Relaxed crystal structures

In2Ti2Mo2N3 (R-3m), relaxed in r2SCAN:
{"group": "R-3m", "cell": {"a": 3.107, "c": 42.891}, "sites": [["N", "3a", 0, 0, 0], ["Ti", "6c", 0, 0, 0.363], ["N", "6c", 0, 0, 0.7213], ["Mo", "6c", 0, 0, 0.0802], ["In", "6c", 0, 0, 0.4673]]}

In2Ti2Nb2N3 (R-3m), relaxed in r2SCAN:
{"group": "R-3m", "cell": {"a": 3.089, "c": 44.657}, "sites": [["N", "3a", 0, 0, 0], ["Ti", "6c", 0, 0, 0.3614], ["N", "6c", 0, 0, 0.7196], ["Nb", "6c", 0, 0, 0.0807], ["In", "6c", 0, 0, 0.4683]]}

In2Ti2Ta2N3 (R-3m), relaxed in r2SCAN:
{"group": "R-3m", "cell": {"a": 3.075, "c": 44.794}, "sites": [["N", "3a", 0, 0, 0], ["Ti", "6c", 0, 0, 0.3613], ["N", "6c", 0, 0, 0.7199], ["Ta", "6c", 0, 0, 0.0809], ["In", "6c", 0, 0, 0.4683]]}

In2Ti4V2N5 (P-3m1), relaxed in r2SCAN:
{"group": "P-3m1", "cell": {"a": 3.011, "c": 19.277}, "sites": [["N", "1a", 0, 0, 0], ["Ti", "2d", "1/3", "2/3", 0.0609], ["N", "2d", "2/3", "1/3", 0.1271], ["Ti", "2c", 0, 0, 0.1912], ["N", "2d", "1/3", "2/3", 0.2534], ["V", "2d", "2/3", "1/3", 0.3069], ["In", "2c", 0, 0, 0.4263]]}

In2Cr2Ti4N5 (P-3m1), relaxed in r2SCAN:
{"group": "P-3m1", "cell": {"a": 3.009, "c": 19.52}, "sites": [["N", "1a", 0, 0, 0], ["Ti", "2d", "1/3", "2/3", 0.0625], ["N", "2d", "2/3", "1/3", 0.1255], ["Ti", "2c", 0, 0, 0.1859], ["N", "2d", "1/3", "2/3", 0.2517], ["Cr", "2d", "2/3", "1/3", 0.3047], ["In", "2c", 0, 0, 0.4255]]}

InCr2Ti3N4 (P63/mmc), relaxed in r2SCAN:
{"group": "P6_3/mmc", "cell": {"a": 3.004, "c": 28.006}, "sites": [["Ti", "2a", 0, 0, 0], ["N", "4f", "1/3", "2/3", 0.0438], ["Ti", "4f", "2/3", "1/3", 0.087], ["N", "4e", 0, 0, 0.1328], ["Cr", "4f", "1/3", "2/3", 0.1662], ["In", "2d", "2/3", "1/3", 0.25]]}

In2Cr2Ti7N8 (P-3m1), relaxed in r2SCAN:
{"group": "P-3m1", "cell": {"a": 3.003, "c": 26.869}, "sites": [["Ti", "1a", 0, 0, 0], ["N", "2d", "1/3", "2/3", 0.0454], ["Ti", "2d", "2/3", "1/3", 0.0907], ["N", "2c", 0, 0, 0.1361], ["Ti", "2d", "1/3", "2/3", 0.1814], ["N", "2d", "2/3", "1/3", 0.2275], ["Ti", "2c", 0, 0, 0.2713], ["N", "2d", "1/3", "2/3", 0.3192], ["Cr", "2d", "2/3", "1/3", 0.3577], ["In", "2c", 0, 0, 0.4457]]}

Mn2In2Ti4N5 (P-3m1), relaxed in r2SCAN:
{"group": "P-3m1", "cell": {"a": 3.028, "c": 19.74}, "sites": [["N", "1a", 0, 0, 0], ["Ti", "2d", "1/3", "2/3", 0.062], ["N", "2d", "2/3", "1/3", 0.123], ["Ti", "2c", 0, 0, 0.1835], ["N", "2d", "1/3", "2/3", 0.2454], ["Mn", "2d", "2/3", "1/3", 0.3032], ["In", "2c", 0, 0, 0.4252]]}

Mn2Sc3In2Ti4N8 (P-3m1), relaxed in r2SCAN:
{"group": "P-3m1", "cell": {"a": 3.069, "c": 27.478}, "sites": [["Sc", "1a", 0, 0, 0], ["N", "2d", "1/3", "2/3", 0.0485], ["Ti", "2d", "2/3", "1/3", 0.0919], ["N", "2c", 0, 0, 0.1353], ["Sc", "2d", "1/3", "2/3", 0.1836], ["N", "2d", "2/3", "1/3", 0.2324], ["Ti", "2c", 0, 0, 0.2756], ["N", "2d", "1/3", "2/3", 0.3193], ["Mn", "2d", "2/3", "1/3", 0.3599], ["In", "2c", 0, 0, 0.4466]]}
